Relaxed surfaces of Ge3HfBeZrSe (Cmcm)

Miller indices refer to the conventional cell with roughly a = 3.8 Å, b = 33.0 Å, c = 3.8 Å. A slab's termination, or an adsorbate's site, needn't be the most stable one. Unless it was free, the lattice is the bulk crystal's, which may come from another functional.

A (010) slab (2 Be, 6 Ge, 2 Hf, 2 Se and 2 Zr atoms), relaxed in r2SCAN:
14
Lattice="3.7293 0 0 0 3.732 0 0 0 30.599" pbc="T T F"
Se 0.932 0 7.409
Zr 2.797 1.866 8.51
Ge 2.797 0 10.664
Ge 0.932 1.866 10.661
Be 2.797 1.866 12.209
Hf 0.932 0 12.879
Ge 2.797 1.866 14.371
Ge 0.932 1.866 16.228
Hf 2.797 0 17.72
Be 0.932 1.866 18.39
Ge 0.932 0 19.935
Ge 2.797 1.866 19.938
Zr 0.932 1.866 22.089
Se 2.797 0 23.19
